Relaxed structures from a DFT study of these cases:
- Sn on Ga's site with added H near the interface of amorphous SiO2 on amorphous InGaZnO4
- Sn on Ga's site near the interface of amorphous SiO2 on amorphous InGaZnO4

They can include metastable forms and reference structures, such as a clean host or a free molecule. Learned potentials proposed many of the starting structures, and made any amorphous part.

A periodic cell (Ga19In20O150Si35SnZn20, charge -1), relaxed in r2SCAN:
245
Lattice="11 0 0 0 11 0 0 0 26.3236" pbc="T T T"
O 4.79 10.268 0
O 7.638 9.916 0.149
Si 9.33 10.001 0.113
O 6.747 1.841 0.344
O 9.789 0.478 0.395
O 4.656 3.705 0.526
O 1.532 7.444 0.513
Zn 8.871 2.076 0.585
Zn 0.46 5.722 0.624
Ga 6.304 0.118 0.707
O 2.178 2.488 0.713
O 2.157 10.443 0.789
In 5.394 5.747 0.906
O 9.551 5.967 0.983
O 6.638 7.414 1.155
O 9.98 8.969 1.207
In 8.629 7.478 1.93
Zn 2.968 3.843 2.008
Ga 0.908 8.612 1.957
In 1.929 0.966 2.193
O 9.041 3.15 2.153
O 1.051 4.677 2.223
O 6.092 10.7 2.454
O 4.297 5.333 2.648
Zn 4.665 9.288 2.706
O 2.724 8.375 2.814
Ga 10.667 3.543 2.874
O 6.001 2.753 3.057
O 10.95 7.382 3.106
O 0.775 10.171 3.119
O 0.441 1.937 3.295
O 3.559 10.855 3.287
O 3.135 2.466 3.438
Zn 7.885 2.393 3.473
Ga 5.571 4.412 3.72
Zn 3.672 6.914 3.741
O 8.16 8.434 3.698
Zn 7.43 10.187 3.833
O 7.023 5.527 3.926
In 5.078 1.13 3.973
Zn 0.754 5.813 4.016
Ga 2.297 9.784 4.135
O 8.618 0.681 4.182
O 5.16 8.119 4.231
O 10.302 4.438 4.495
In 10.688 0.499 4.636
In 9.95 8.083 4.824
Zn 6.827 7.3 4.89
O 2.456 6.048 4.955
Ga 2.595 2.147 5.191
O 6.176 10.776 5.229
O 1.81 0.474 5.363
O 7.335 2.893 5.394
O 4.784 4.449 5.382
In 8.27 4.809 5.526
O 2.751 8.92 5.659
O 10.642 9.734 5.767
O 4.317 1.817 5.884
O 8.589 6.859 5.883
O 0.233 6.847 6.042
Zn 5.023 9.271 5.958
Zn 10.879 3.557 6.247
In 8 1.069 6.325
O 10.182 1.737 6.3
O 1.876 3.509 6.258
Ga 3.232 4.889 6.305
Ga 1.957 7.423 6.45
Ga 5.678 3.3 6.604
O 6.151 7.871 6.953
In 2.039 10.4 7.237
O 6.812 4.616 7.341
O 9.551 4.644 7.275
O 3.197 6.367 7.437
O 8.232 10.336 7.436
O 6.2 1.661 7.54
Ga 10.019 6.509 7.465
O 4.236 10.098 7.586
Ga 4.508 0.913 7.692
Zn 10.128 9.651 7.671
O 4.031 3.793 7.83
Ga 7.507 8.695 7.916
O 1.462 8.507 7.967
O 2.731 1.254 8.121
Zn 5.077 6.785 8.219
Zn 10.443 1.576 8.344
O 9.214 7.987 8.278
O 8.562 2.094 8.417
Ga 2.39 2.998 8.489
O 0.378 10.89 8.474
Ga 8.02 3.908 8.554
O 0.355 6.067 8.75
O 0.568 3.183 8.877
Ga 6.902 1.381 9.322
In 2.032 7.145 9.457
O 5.045 0.76 9.644
O 4.069 7.848 9.575
O 6.856 9.057 9.627
Zn 4.907 4.033 9.679
Ga 10.711 4.647 9.704
O 6.683 3.198 9.845
O 8.859 4.959 9.855
O 5.636 5.81 9.94
In 4.802 9.696 9.887
Zn 0.998 10.024 10.21
O 3.188 3.166 10.254
O 7.622 0.645 10.838
O 2.954 5.859 10.792
In 8.46 9.654 10.893
O 2.902 10.365 10.894
O 10.308 10.639 10.875
Sn 7.612 6.16 11.109
In 3.403 1.341 11.201
Ga 4.524 6.744 11.209
O 1.312 8.294 11.157
O 0.335 5.041 11.407
O 9.626 2.631 11.489
Zn 2.157 4.269 11.525
O 9.213 7.601 11.573
In 7.551 2.589 11.79
Ga 10.581 1.119 11.935
O 1.307 1.825 12.004
O 4.749 8.535 12.049
O 5.449 2.233 12.164
In 0.16 7.032 12.395
O 7.45 4.565 12.517
Zn 10.228 4.035 12.676
In 2.701 9.059 12.768
O 7.553 9.558 12.795
O 4.503 5.776 13.052
O 3.508 1.109 13.353
O 9.928 0.152 13.474
O 2.376 4.256 13.482
O 2.128 6.973 13.457
Zn 8.552 8.004 13.481
Ga 5.771 9.207 13.527
Si 5.067 1.533 13.603
Zn 7.9 0.235 13.728
O 9.993 5.702 13.698
O 5.904 0.144 13.786
O 10.401 8.473 13.837
O 1.359 10.256 13.806
Si 3.057 5.7 13.883
O 8.129 2.13 14.038
In 5.947 4.415 13.953
In 1.801 2.203 14.055
O 10.735 2.818 14.155
Si 10.836 9.984 14.211
O 6.776 7.835 14.423
O 4.091 9.2 14.551
O 5.244 2.664 14.714
Si 9.356 2.621 15.002
Si 9.677 5.537 15.282
O 3.413 5.692 15.474
O 8.968 4.104 15.557
O 6.319 5.464 15.613
O 8.664 6.725 15.737
Si 7.027 6.868 15.721
O 10.404 10.157 15.782
O 2.025 2.145 16.041
O 0.055 5.635 16.115
Si 4.005 9.73 16.096
O 9.632 1.642 16.262
O 5.348 10.586 16.352
O 2.716 10.623 16.458
O 7.878 10.777 16.516
Si 9.47 0.09 16.695
O 4.425 3.78 17.028
Si 3.6 5.15 16.99
Si 2.429 1.079 17.146
O 6.548 7.613 17.067
O 4.067 8.519 17.16
Si 6.492 0.194 17.279
O 6.296 1.798 17.388
O 2.112 4.945 17.627
Si 0.601 5.514 17.617
Si 4.959 2.565 17.92
Si 5.159 7.585 17.897
O 3.759 1.484 18.008
O 4.436 6.15 17.964
O 9.877 10.824 18.23
O 1.254 0.945 18.254
O 0.609 7.011 18.254
O 10.601 4.58 18.497
O 6.439 10.58 18.783
Si 10.903 0.741 19.084
O 10.067 2.107 19.324
O 5.37 3.133 19.389
O 5.641 8.121 19.362
O 2.621 8.139 19.626
Si 1.177 7.402 19.702
Si 10.348 3.619 19.77
Si 5.843 9.636 19.942
O 3.13 3.998 20.426
O 4.333 10.014 20.424
O 0.26 0.053 20.495
O 0.17 8.412 20.468
O 1.37 6.049 20.556
O 0.664 3.543 20.689
Si 4.713 3.857 20.654
O 9.128 4.167 20.71
O 5.247 5.376 20.864
Si 3.33 8.845 20.91
Si 1.795 4.593 21.084
Si 0.592 9.725 21.336
O 6.744 9.751 21.271
O 2.156 9.58 21.742
O 4.044 7.668 21.786
O 4.992 2.992 21.991
Si 5.012 6.407 22.087
Si 8.838 3.945 22.287
O 6.49 6.936 22.423
O 7.569 2.981 22.497
O 1.942 4.73 22.678
O 10.804 9.788 22.721
O 8.905 7.988 22.849
Si 6.748 10.326 22.805
O 6.08 0.801 22.872
Si 6.128 2.402 22.973
O 10.179 3.399 22.999
O 8.525 5.362 23.071
Si 7.848 6.848 23.248
O 8.323 10.552 23.162
O 4.39 5.551 23.343
Si 9.432 9.418 23.439
O 6.063 9.317 23.838
Si 2.932 5.05 23.898
O 5.802 2.885 24.482
Si 10.593 3.391 24.575
O 2.363 6.333 24.718
O 0.768 2.308 24.799
O 2.979 3.678 24.767
O 7.57 6.894 24.85
O 9.726 9.32 25.013
O 3.034 0.91 25.094
O 2.836 9.06 25.071
O 10.927 4.877 25.18
O 9.157 3.108 25.313
Si 2.275 2.344 25.422
In 8.719 5.21 25.624
Si 2.742 7.556 25.716
In 6.174 8.42 25.656
Si 3.184 10.46 25.873
Si 5.969 3.171 26.068
O 4.295 7.251 26.197
O 6.898 4.508 26.308

A periodic cell (Ga19In20O150Si35SnZn20, charge +1), relaxed in r2SCAN:
245
Lattice="11 0 0 0 11 0 0 0 26.3236" pbc="T T T"
Si 9.333 10.096 0.112
O 4.757 10.294 0.079
O 7.64 9.979 0.184
O 6.737 1.902 0.408
O 9.781 0.562 0.47
O 1.564 7.481 0.509
Zn 8.851 2.161 0.6
O 4.658 3.757 0.572
Zn 0.461 5.793 0.577
Ga 6.295 0.167 0.725
O 2.173 2.514 0.726
O 2.1 10.428 0.808
In 5.418 5.809 0.909
O 9.554 6.03 0.987
O 6.644 7.489 1.157
O 10.018 9.045 1.175
In 8.639 7.583 1.884
Ga 0.938 8.735 1.88
Zn 3.022 3.886 1.962
In 1.905 1.012 2.186
O 9.071 3.235 2.189
O 1.085 4.743 2.192
O 6.074 10.805 2.494
O 4.322 5.422 2.67
Zn 4.637 9.392 2.665
O 2.739 8.468 2.817
Ga 10.718 3.618 2.855
O 10.995 7.486 3.076
O 0.75 10.253 3.144
O 6.035 2.857 3.171
O 3.526 10.948 3.313
O 0.489 2.033 3.352
O 3.173 2.558 3.445
Zn 7.886 2.473 3.467
Zn 3.697 7.01 3.729
O 8.187 8.554 3.673
Ga 5.572 4.526 3.768
Zn 7.425 10.296 3.847
O 7.03 5.646 3.904
Zn 0.834 5.919 3.885
In 5.046 1.226 3.997
Ga 2.276 9.846 4.133
O 8.581 0.825 4.238
O 5.162 8.248 4.241
O 10.389 4.534 4.495
In 10.665 0.605 4.655
In 9.997 8.186 4.773
O 2.447 6.156 4.939
Zn 6.861 7.426 4.851
Ga 2.566 2.221 5.162
In 8.425 4.936 5.332
O 6.195 10.924 5.278
O 1.77 0.571 5.405
O 4.788 4.591 5.438
O 7.316 3.151 5.6
O 2.689 9.031 5.693
O 8.637 6.949 5.844
O 10.569 9.845 5.782
O 4.269 1.905 5.927
Zn 5.059 9.36 5.94
O 0.244 7.003 6.086
O 10.126 1.844 6.318
O 1.874 3.573 6.274
Zn 10.874 3.637 6.293
Ga 3.174 4.974 6.263
In 7.926 1.201 6.356
Ga 1.957 7.53 6.481
Ga 5.652 3.498 6.708
O 6.217 7.963 6.904
In 2.008 10.489 7.248
O 9.449 4.755 7.271
O 3.211 6.445 7.402
Ga 10.016 6.614 7.451
O 8.139 10.476 7.531
O 6.143 1.842 7.623
Zn 10.019 9.807 7.648
O 4.267 10.148 7.572
Ga 4.517 0.97 7.67
O 6.536 4.912 7.686
O 4 3.93 7.9
Ga 7.513 8.773 7.939
Zn 5.285 6.622 8.031
O 1.595 8.599 8.136
O 2.757 1.264 8.24
Zn 10.382 1.642 8.332
O 9.226 8.077 8.292
O 8.507 2.212 8.444
Ga 2.421 3.046 8.46
Ga 7.97 4.019 8.529
O 0.326 10.963 8.47
O 0.417 6.119 8.705
O 0.584 3.216 8.782
Ga 6.851 1.488 9.395
In 2.255 7.01 9.393
O 4.343 7.639 9.498
Ga 10.83 4.673 9.635
O 5.058 0.712 9.69
O 6.866 9.006 9.672
In 4.79 9.614 9.74
Zn 4.902 4.152 9.815
O 8.974 4.928 9.856
O 6.694 3.309 9.969
Zn 0.917 9.692 10
O 3.193 3.075 10.256
O 6.1 5.95 10.516
O 3.349 5.62 10.596
O 2.845 10.132 10.727
O 7.641 0.682 10.849
In 3.148 1.144 10.927
O 10.301 10.366 10.874
In 8.348 9.684 10.962
O 1.363 8.049 11.103
O 0.502 4.987 11.328
Sn 7.886 5.821 11.264
Ga 4.647 6.75 11.337
O 9.726 2.531 11.455
Zn 2.345 4.252 11.538
O 8.982 7.369 11.711
Ga 10.569 0.923 11.85
O 1.266 1.648 11.94
In 7.707 2.54 11.903
O 4.747 8.507 12.045
O 5.677 2.499 12.402
In 0.222 6.912 12.415
Zn 10.591 3.83 12.628
O 7.611 4.548 12.716
In 2.698 9.013 12.726
O 7.598 9.48 12.911
O 3.576 1.04 13.02
O 4.529 5.689 13.086
O 9.906 0.068 13.429
O 2.194 6.896 13.413
Si 5.057 1.48 13.547
O 2.395 4.178 13.473
Ga 5.748 9.169 13.541
O 10.205 5.518 13.636
O 5.916 0.106 13.663
Zn 8.558 7.952 13.669
O 10.453 8.414 13.721
O 1.37 10.242 13.764
Zn 7.89 0.161 13.938
Si 3.084 5.62 13.916
In 1.889 1.988 13.988
In 5.844 4.159 13.963
O 8.185 2.074 14.079
O 10.838 2.674 14.146
Si 10.843 9.927 14.161
O 6.611 7.678 14.355
O 4.066 9.2 14.512
O 4.979 2.46 14.806
Si 9.458 2.552 15.001
Si 9.752 5.461 15.195
O 8.635 6.654 15.405
O 9.088 4.037 15.543
O 3.415 5.633 15.497
O 6.366 5.244 15.553
Si 6.971 6.694 15.612
O 10.374 10.048 15.724
O 2.072 2.014 15.966
O 0.034 5.708 16.126
Si 4.038 9.678 16.084
O 9.73 1.567 16.249
O 5.382 10.559 16.269
O 7.892 10.788 16.405
O 2.732 10.519 16.486
Si 9.502 0.025 16.67
Si 3.574 5.106 17.031
O 6.616 7.401 17.012
Si 2.445 0.998 17.134
O 4.383 3.732 17.066
O 4.189 8.446 17.102
Si 6.504 0.176 17.23
O 6.292 1.772 17.377
O 2.073 4.94 17.633
Si 0.565 5.521 17.636
Si 4.946 2.514 17.94
Si 5.24 7.494 17.876
O 3.765 1.408 18.002
O 4.442 6.101 17.977
O 1.235 0.909 18.201
O 9.877 10.768 18.206
O 0.565 7.009 18.279
O 10.567 4.56 18.479
O 6.496 10.516 18.705
Si 10.897 0.715 19.059
O 10.063 2.083 19.286
O 5.745 8.071 19.311
O 5.353 3.075 19.411
O 2.608 8.109 19.596
Si 1.159 7.392 19.721
Si 10.335 3.593 19.759
Si 5.882 9.598 19.888
O 4.355 9.966 20.304
O 3.13 4.018 20.415
O 0.265 0.047 20.471
O 0.173 8.412 20.495
O 1.345 6.037 20.57
O 0.66 3.525 20.667
Si 4.709 3.85 20.66
O 9.117 4.137 20.704
O 5.277 5.36 20.855
Si 3.343 8.834 20.854
Si 1.784 4.579 21.083
O 6.736 9.766 21.241
Si 0.618 9.736 21.333
O 4.068 7.668 21.735
O 2.194 9.599 21.696
O 4.963 3.013 22.02
Si 5.029 6.408 22.063
Si 8.83 3.972 22.288
O 6.495 6.958 22.42
O 7.543 3.041 22.536
O 1.938 4.703 22.681
O 10.846 9.818 22.728
O 6.081 0.831 22.849
Si 6.762 10.365 22.767
O 8.914 8.041 22.861
Si 6.111 2.429 22.988
O 10.168 3.42 23.006
O 8.551 5.409 23.054
O 8.343 10.607 23.087
Si 7.862 6.888 23.234
O 4.387 5.565 23.322
Si 9.447 9.483 23.414
O 6.095 9.373 23.834
Si 2.937 5.056 23.885
O 5.776 2.873 24.516
Si 10.584 3.43 24.576
O 2.372 6.343 24.711
O 0.754 2.344 24.82
O 2.985 3.697 24.787
O 7.58 6.934 24.843
O 9.711 9.447 25
O 3.008 0.921 25.135
O 2.845 9.085 25.071
O 10.92 4.921 25.174
O 9.148 3.163 25.327
Si 2.263 2.37 25.427
In 8.72 5.265 25.618
In 6.192 8.463 25.634
Si 2.763 7.57 25.695
Si 3.159 10.47 25.897
Si 5.958 3.214 26.084
O 4.318 7.28 26.175
O 6.889 4.553 26.303

A periodic cell (Ga19In20O150Si35SnZn20, charge +1), relaxed in r2SCAN:
245
Lattice="11 0 0 0 11 0 0 0 26.3236" pbc="T T T"
O 6.899 4.505 0.009
Si 9.344 10.018 0.142
O 4.784 10.249 0.062
O 7.65 9.911 0.19
O 6.74 1.837 0.379
O 9.794 0.482 0.507
O 1.539 7.439 0.534
Zn 8.854 2.08 0.584
O 4.661 3.701 0.569
Zn 0.456 5.724 0.596
Ga 6.313 0.108 0.733
O 2.17 2.467 0.73
O 2.164 10.41 0.822
In 5.392 5.757 0.895
O 9.544 5.946 1.002
O 6.609 7.441 1.179
O 9.995 8.959 1.223
In 8.607 7.486 1.891
Ga 0.914 8.629 1.945
Zn 3.011 3.818 1.968
In 1.95 0.953 2.205
O 9.065 3.085 2.208
O 1.065 4.658 2.211
O 6.096 10.695 2.496
O 4.304 5.347 2.665
Zn 4.637 9.282 2.672
O 2.724 8.375 2.85
Ga 10.69 3.523 2.871
O 6.04 2.741 3.104
O 10.991 7.391 3.137
O 0.799 10.197 3.121
O 0.532 1.973 3.404
O 3.201 2.464 3.447
O 3.568 10.842 3.358
Zn 7.91 2.335 3.524
Ga 5.559 4.401 3.715
O 8.157 8.367 3.725
Zn 3.668 6.911 3.757
Zn 7.434 10.132 3.834
Zn 0.801 5.791 3.911
In 5.105 1.115 3.989
O 7.02 5.51 3.962
O 8.626 0.61 4.23
Ga 2.289 9.762 4.173
O 5.151 8.138 4.252
O 10.321 4.438 4.5
In 10.699 0.465 4.608
In 9.934 7.992 4.842
Zn 6.804 7.275 4.886
O 2.411 6.069 4.99
Ga 2.61 2.126 5.168
O 6.231 10.777 5.301
O 1.83 0.466 5.424
O 4.773 4.444 5.384
O 7.345 2.816 5.463
In 8.27 4.771 5.495
O 2.736 8.898 5.717
O 10.764 9.652 5.677
O 4.336 1.809 5.931
O 8.569 6.845 6
Zn 5.036 9.271 5.951
Zn 10.89 3.459 6.168
O 0.148 6.835 6.188
O 10.156 1.638 6.329
O 1.907 3.465 6.307
Ga 3.224 4.899 6.29
In 7.954 0.932 6.374
Ga 1.868 7.427 6.477
Ga 5.68 3.281 6.601
O 6.1 7.848 6.955
O 9.539 4.489 7.238
O 6.822 4.596 7.326
O 8.368 9.987 7.349
In 2.111 10.381 7.269
O 3.124 6.365 7.466
Ga 9.898 6.355 7.538
Zn 10.246 9.803 7.506
O 6.212 1.626 7.64
O 4.279 10.078 7.633
Ga 4.539 0.892 7.705
O 4.074 3.862 7.848
Ga 7.482 8.498 7.998
O 1.408 8.513 8.054
O 2.795 1.224 8.235
Zn 4.953 6.896 8.159
Zn 10.454 1.577 8.346
Ga 2.445 3.004 8.423
Ga 8.058 3.776 8.424
O 8.536 1.947 8.474
O 0.432 10.913 8.472
O 8.618 7.191 8.73
O 0.291 6.005 8.803
O 0.627 3.107 8.864
In 2.042 7.01 9.443
Ga 6.801 1.46 9.498
O 4.041 7.848 9.596
O 6.851 9.167 9.647
Zn 4.884 4.214 9.721
O 5.03 0.752 9.789
O 6.654 3.323 9.803
Ga 10.815 4.5 9.757
O 8.952 4.684 9.839
In 4.775 9.695 9.935
O 5.968 6.15 10.089
Zn 0.929 9.844 10.118
O 3.2 3.136 10.216
O 3.32 5.667 10.537
Sn 7.909 6.22 10.605
O 10.284 10.602 10.807
In 8.377 9.818 10.931
O 2.797 10.254 10.857
O 7.666 0.858 11.019
In 3.148 1.259 11.009
O 1.278 8.153 11.1
Ga 4.597 6.833 11.265
O 9.825 2.744 11.412
O 0.525 5.086 11.368
Zn 2.361 4.308 11.524
O 8.968 7.577 11.574
In 7.782 2.985 11.705
Ga 10.58 1.112 11.847
O 1.286 1.797 11.992
O 4.774 8.618 12.031
O 5.758 2.709 12.309
O 7.484 5.033 12.256
In 0.141 7.028 12.411
Zn 10.629 3.993 12.716
In 2.679 9.083 12.778
O 7.542 9.621 12.82
O 4.5 5.871 13.009
O 3.624 1.319 13.062
O 9.886 0.233 13.374
O 2.156 7.016 13.41
Zn 7.868 0.473 13.483
Si 5.138 1.75 13.515
O 2.4 4.309 13.46
Ga 5.752 9.368 13.546
O 5.918 0.321 13.646
Zn 8.467 8.042 13.554
O 10.15 5.667 13.662
O 10.351 8.56 13.651
O 1.319 10.329 13.738
In 5.977 4.441 13.771
O 8.217 2.362 13.893
Si 3.081 5.751 13.894
In 1.909 2.166 14.033
Si 10.78 10.056 14.12
O 10.85 2.815 14.204
O 6.628 7.918 14.408
O 4.058 9.362 14.494
O 5.127 2.776 14.731
Si 9.412 2.703 14.971
Si 9.717 5.612 15.23
O 6.372 5.442 15.449
O 9.047 4.181 15.546
O 3.431 5.749 15.468
O 8.636 6.823 15.452
Si 6.977 6.883 15.626
O 10.325 10.177 15.673
O 2.111 2.165 16.003
O 0.018 5.809 16.144
Si 4.021 9.809 16.084
O 9.577 1.664 16.186
O 5.363 10.678 16.281
O 2.715 10.652 16.486
O 7.862 10.794 16.546
Si 9.447 0.117 16.653
Si 3.58 5.193 16.999
O 6.584 7.511 17.05
O 4.42 3.84 17.06
O 4.151 8.553 17.076
Si 2.466 1.129 17.159
Si 6.482 0.259 17.276
O 6.313 1.865 17.373
O 2.076 4.987 17.583
Si 0.575 5.581 17.639
Si 4.981 2.623 17.934
Si 5.189 7.605 17.879
O 3.798 1.518 18.011
O 4.398 6.209 17.965
O 1.27 1.059 18.239
O 9.945 10.858 18.156
O 0.605 7.057 18.306
O 10.58 4.616 18.486
O 6.384 10.642 18.772
Si 10.921 0.788 19.057
O 10.054 2.135 19.302
O 5.668 8.171 19.325
O 5.393 3.175 19.406
O 2.622 8.17 19.659
Si 10.335 3.646 19.762
Si 1.181 7.431 19.756
Si 5.835 9.678 19.941
O 3.13 4.016 20.412
O 4.33 10.038 20.437
O 0.282 0.073 20.451
O 0.169 8.433 20.521
O 1.381 6.069 20.593
O 0.658 3.566 20.672
Si 4.713 3.893 20.666
O 9.123 4.187 20.718
O 5.232 5.416 20.881
Si 3.327 8.88 20.943
Si 1.798 4.599 21.088
Si 0.592 9.772 21.346
O 6.743 9.784 21.268
O 4.053 7.707 21.818
O 2.153 9.623 21.77
O 4.981 3.037 22.012
Si 5.01 6.437 22.113
Si 8.837 3.967 22.295
O 7.557 3.021 22.524
O 6.493 6.954 22.458
O 1.953 4.697 22.688
O 10.782 9.875 22.717
Si 6.731 10.356 22.806
O 6.062 0.831 22.865
O 8.912 8.026 22.888
Si 6.117 2.43 22.982
O 10.173 3.403 23.007
O 8.545 5.388 23.097
O 8.297 10.582 23.195
Si 7.86 6.874 23.266
O 4.385 5.574 23.369
Si 9.431 9.47 23.452
O 6.034 9.358 23.849
Si 2.933 5.041 23.907
O 5.791 2.884 24.508
Si 10.59 3.383 24.578
O 2.346 6.314 24.739
O 0.764 2.3 24.814
O 2.98 3.675 24.799
O 7.578 6.913 24.876
O 9.749 9.387 25.029
O 3.034 0.896 25.128
O 2.836 9.053 25.085
O 10.92 4.871 25.187
O 9.155 3.102 25.326
Si 2.272 2.333 25.43
In 8.717 5.209 25.612
In 6.169 8.43 25.643
Si 2.738 7.544 25.719
Si 3.185 10.444 25.893
Si 5.968 3.167 26.087
O 4.292 7.249 26.201

A periodic cell (Ga19In20O150Si35SnZn20, net moment 1 μB), relaxed in r2SCAN:
245
Lattice="11 0 0 0 11 0 0 0 26.3236" pbc="T T T"
O 4.795 10.255 0.024
Si 9.333 9.998 0.135
O 7.641 9.907 0.175
O 6.742 1.829 0.367
O 9.794 0.467 0.463
O 1.526 7.437 0.528
Zn 8.856 2.064 0.586
O 4.657 3.687 0.561
Zn 0.454 5.711 0.605
Ga 6.309 0.104 0.735
O 2.164 2.465 0.727
O 2.185 10.425 0.815
In 5.385 5.746 0.903
O 9.544 5.931 0.998
O 6.62 7.418 1.166
O 9.978 8.946 1.222
In 8.613 7.458 1.919
Zn 2.99 3.815 1.983
Ga 0.893 8.603 1.967
In 1.949 0.945 2.211
O 9.05 3.073 2.202
O 1.052 4.651 2.215
O 6.086 10.68 2.49
O 4.289 5.327 2.659
Zn 4.628 9.268 2.692
Ga 10.678 3.507 2.871
O 2.693 8.358 2.856
O 6.03 2.724 3.097
O 10.947 7.369 3.134
O 0.79 10.187 3.11
O 0.512 1.952 3.388
O 3.188 2.451 3.447
O 3.562 10.825 3.361
Zn 7.902 2.315 3.529
Ga 5.552 4.384 3.713
O 8.138 8.354 3.733
Zn 3.653 6.894 3.751
Zn 7.421 10.118 3.842
O 7.012 5.496 3.949
Zn 0.766 5.778 3.941
In 5.101 1.099 3.999
O 8.622 0.591 4.225
O 5.137 8.113 4.24
Ga 2.271 9.755 4.18
O 10.306 4.416 4.497
In 10.693 0.453 4.621
Zn 6.786 7.254 4.898
In 9.912 7.995 4.857
O 2.404 6.052 4.982
Ga 2.609 2.123 5.176
O 6.217 10.753 5.304
O 1.828 0.461 5.419
O 4.768 4.429 5.381
O 7.338 2.789 5.462
In 8.258 4.75 5.492
O 2.744 8.888 5.72
O 10.801 9.632 5.673
O 4.333 1.798 5.934
O 8.557 6.825 5.999
Zn 5.012 9.253 5.952
Zn 10.886 3.451 6.178
O 0.141 6.795 6.16
O 10.151 1.635 6.328
O 1.901 3.46 6.306
Ga 3.222 4.893 6.295
In 7.964 0.901 6.388
Ga 1.856 7.412 6.457
Ga 5.678 3.261 6.599
O 6.085 7.835 6.94
O 9.53 4.473 7.24
O 6.819 4.575 7.324
O 8.424 9.951 7.329
In 2.106 10.382 7.269
Ga 9.888 6.34 7.531
O 3.106 6.365 7.463
Zn 10.311 9.656 7.542
O 6.213 1.607 7.645
O 4.263 10.074 7.642
Ga 4.536 0.888 7.718
O 4.067 3.859 7.847
O 1.337 8.5 8.019
Ga 7.482 8.494 7.968
O 2.795 1.227 8.245
Zn 4.947 6.883 8.166
Zn 10.45 1.547 8.343
Ga 2.436 3.006 8.435
Ga 8.056 3.759 8.425
O 8.533 1.926 8.491
O 0.433 10.899 8.471
O 8.602 7.182 8.721
O 0.27 5.993 8.804
O 0.617 3.094 8.874
In 2.009 7.02 9.435
Ga 6.806 1.444 9.513
O 4.012 7.852 9.585
O 6.839 9.175 9.613
Zn 4.888 4.214 9.708
O 5.033 0.75 9.805
O 6.65 3.305 9.804
Ga 10.795 4.487 9.764
O 8.931 4.671 9.85
In 4.767 9.69 9.932
O 5.918 6.116 10.072
Zn 0.934 9.874 10.134
O 3.206 3.148 10.226
O 3.256 5.693 10.559
Sn 7.881 6.231 10.586
O 10.284 10.618 10.81
In 8.388 9.796 10.884
O 2.796 10.265 10.869
In 3.16 1.269 11.019
O 7.675 0.858 11.054
O 1.264 8.17 11.103
Ga 4.563 6.829 11.257
O 9.821 2.754 11.424
O 0.499 5.087 11.376
Zn 2.334 4.307 11.526
O 8.981 7.573 11.564
In 7.776 3.02 11.693
Ga 10.576 1.123 11.847
O 1.286 1.806 11.998
O 4.756 8.608 12.032
O 5.753 2.705 12.316
O 7.454 5.052 12.26
In 0.112 7.031 12.395
Zn 10.618 3.998 12.732
In 2.66 9.076 12.772
O 7.514 9.612 12.765
O 4.474 5.87 13.018
O 3.619 1.323 13.081
Zn 7.85 0.492 13.347
O 9.877 0.24 13.374
O 2.126 7.015 13.424
Si 5.136 1.752 13.526
O 2.376 4.307 13.47
Zn 8.45 8.055 13.521
Ga 5.745 9.371 13.529
O 5.914 0.32 13.654
O 10.128 5.67 13.671
O 10.332 8.562 13.659
O 1.308 10.327 13.747
In 5.96 4.449 13.765
O 8.203 2.364 13.882
Si 3.054 5.751 13.896
In 1.896 2.168 14.034
Si 10.765 10.059 14.117
O 10.837 2.813 14.22
O 6.645 7.945 14.421
O 4.052 9.359 14.494
O 5.127 2.78 14.741
Si 9.388 2.695 14.966
Si 9.699 5.604 15.236
O 6.347 5.462 15.445
O 3.405 5.747 15.475
O 8.631 6.815 15.489
O 9.027 4.172 15.553
Si 6.975 6.893 15.629
O 10.316 10.18 15.675
O 2.103 2.165 16.008
O 0.01 5.785 16.146
Si 4.012 9.806 16.078
O 9.545 1.66 16.191
O 5.349 10.677 16.291
O 2.707 10.649 16.489
O 7.853 10.77 16.577
Si 9.433 0.111 16.651
Si 3.569 5.191 16.999
O 4.415 3.841 17.064
O 6.571 7.515 17.056
O 4.134 8.552 17.077
Si 2.461 1.126 17.157
Si 6.472 0.253 17.281
O 6.31 1.861 17.375
O 2.069 4.975 17.596
Si 0.567 5.568 17.638
Si 4.977 2.619 17.929
Si 5.174 7.604 17.875
O 3.793 1.516 18.011
O 4.383 6.209 17.967
O 1.272 1.056 18.248
O 9.946 10.852 18.153
O 0.596 7.046 18.303
O 10.573 4.607 18.493
O 6.36 10.647 18.782
Si 10.92 0.777 19.055
O 10.052 2.122 19.308
O 5.647 8.17 19.326
O 5.39 3.166 19.404
Si 1.174 7.421 19.75
O 2.611 8.168 19.656
Si 10.329 3.635 19.765
Si 5.82 9.674 19.943
O 0.278 0.058 20.45
O 3.121 3.994 20.414
O 0.16 8.418 20.521
O 4.317 10.033 20.451
O 1.384 6.059 20.584
O 0.649 3.56 20.678
Si 4.706 3.878 20.665
O 9.112 4.171 20.716
O 5.216 5.404 20.877
Si 3.317 8.87 20.946
Si 1.794 4.59 21.088
Si 0.582 9.758 21.346
O 6.736 9.773 21.265
O 4.042 7.694 21.814
O 2.141 9.606 21.775
O 4.979 3.021 22.008
Si 5.003 6.425 22.11
Si 8.829 3.952 22.294
O 6.488 6.94 22.44
O 7.553 3 22.52
O 1.95 4.7 22.685
O 10.771 9.862 22.715
Si 6.724 10.338 22.806
O 6.055 0.813 22.863
O 8.904 8.011 22.869
Si 6.111 2.412 22.982
O 10.167 3.393 23.005
O 8.534 5.375 23.083
O 8.291 10.566 23.191
Si 7.852 6.861 23.257
O 4.383 5.565 23.367
Si 9.42 9.449 23.45
O 6.033 9.328 23.838
Si 2.926 5.044 23.91
O 5.785 2.871 24.503
Si 10.587 3.38 24.577
O 2.344 6.326 24.727
O 0.764 2.299 24.805
O 2.973 3.679 24.798
O 7.573 6.902 24.863
O 9.734 9.35 25.024
O 3.035 0.902 25.11
O 2.833 9.055 25.081
O 10.919 4.869 25.178
O 9.156 3.097 25.327
Si 2.269 2.334 25.43
In 8.711 5.204 25.617
Si 2.731 7.549 25.722
In 6.166 8.422 25.651
Si 3.192 10.451 25.882
Si 5.964 3.158 26.084
O 4.283 7.246 26.206
O 6.89 4.499 26.317
